Relaxed surfaces of WSi (P4/nmm)

Miller indices refer to the conventional cell with roughly a = 3.2 Å, c = 5.7 Å. A slab's termination, or an adsorbate's site, needn't be the most stable one. Unless it was free, the lattice is the bulk crystal's, which may come from another functional.

A (001) slab (4 Si and 4 W atoms), relaxed in RPBE:
8
Lattice="3.1967 0 0 0 3.1967 0 0 0 24.6211" pbc="T T F"
Si 2.398 2.398 7.494
W 0.799 0.799 8.623
W 2.398 2.398 10.324
Si 0.799 0.799 11.599
Si 2.398 2.398 13.022
W 0.799 0.799 14.297
W 2.398 2.398 15.998
Si 0.799 0.799 17.127

A (001) slab with H added as an adsorbate (1 H, 16 Si and 16 W atoms), relaxed in RPBE with the first 20 atoms held:
33
Lattice="6.3934 0 0 0 6.3934 0 0 0 24.6211" pbc="T T F"
Si 2.398 2.398 6.244
Si 5.594 2.398 6.244
Si 2.398 5.594 6.244
Si 5.594 5.594 6.244
W 0.799 0.799 7.373
W 3.996 0.799 7.373
W 0.799 3.996 7.373
W 3.996 3.996 7.373
W 2.398 2.398 9.074
W 5.594 2.398 9.074
W 2.398 5.594 9.074
W 5.594 5.594 9.074
Si 0.799 0.799 10.349
Si 3.996 0.799 10.349
Si 0.799 3.996 10.349
Si 3.996 3.996 10.349
Si 2.398 2.398 11.772
Si 5.594 2.398 11.772
Si 2.398 5.594 11.772
Si 5.594 5.594 11.772
W 0.799 0.799 13.037
W 3.996 0.799 13.049
W 0.799 3.996 13.049
W 3.996 3.996 13.067
W 2.378 2.378 14.723
W 5.614 2.378 14.723
W 2.378 5.614 14.723
W 5.614 5.614 14.723
Si 3.996 0.799 15.865
Si 0.799 3.996 15.865
Si 3.996 3.996 15.924
Si 0.799 0.799 16.084
H 0.799 0.799 17.586

A (001) slab with H added as an adsorbate (1 H, 16 Si and 16 W atoms), relaxed in RPBE with the first 20 atoms held:
33
Lattice="6.3934 0 0 0 6.3934 0 0 0 24.6211" pbc="T T F"
Si 2.398 2.398 6.244
Si 5.594 2.398 6.244
Si 2.398 5.594 6.244
Si 5.594 5.594 6.244
W 0.799 0.799 7.373
W 3.996 0.799 7.373
W 0.799 3.996 7.373
W 3.996 3.996 7.373
W 2.398 2.398 9.074
W 5.594 2.398 9.074
W 2.398 5.594 9.074
W 5.594 5.594 9.074
Si 0.799 0.799 10.349
Si 3.996 0.799 10.349
Si 0.799 3.996 10.349
Si 3.996 3.996 10.349
Si 2.398 2.398 11.772
Si 5.594 2.398 11.772
Si 2.398 5.594 11.772
Si 5.594 5.594 11.772
W 0.797 0.801 13.05
W 3.998 0.801 13.05
W 0.797 3.994 13.05
W 3.998 3.994 13.05
W 2.398 5.594 14.663
W 2.398 2.398 14.788
W 5.594 2.398 14.777
W 5.594 5.594 14.788
Si 0.825 0.773 15.887
Si 3.97 0.773 15.887
Si 0.825 4.022 15.887
Si 3.97 4.022 15.887
H 5.594 2.398 16.519

A (001) slab with OH added as an adsorbate (1 H, 1 O, 16 Si and 16 W atoms), relaxed in RPBE with the first 20 atoms held:
34
Lattice="6.3934 0 0 0 6.3934 0 0 0 24.6211" pbc="T T F"
Si 2.398 2.398 6.244
Si 5.594 2.398 6.244
Si 2.398 5.594 6.244
Si 5.594 5.594 6.244
W 0.799 0.799 7.373
W 3.996 0.799 7.373
W 0.799 3.996 7.373
W 3.996 3.996 7.373
W 2.398 2.398 9.074
W 5.594 2.398 9.074
W 2.398 5.594 9.074
W 5.594 5.594 9.074
Si 0.799 0.799 10.349
Si 3.996 0.799 10.349
Si 0.799 3.996 10.349
Si 3.996 3.996 10.349
Si 2.398 2.398 11.772
Si 5.594 2.398 11.772
Si 2.398 5.594 11.772
Si 5.594 5.594 11.772
W 0.8 0.801 13.033
W 3.995 0.8 13.052
W 0.8 3.996 13.052
W 3.995 3.995 13.069
W 5.606 2.388 14.706
W 2.387 5.607 14.707
W 5.618 5.619 14.737
W 2.375 2.375 14.753
Si 4 0.798 15.86
Si 0.797 4.001 15.86
Si 3.999 4.001 15.93
Si 0.789 0.791 16.07
O 0.739 0.752 17.755
H 1.369 1.353 18.182
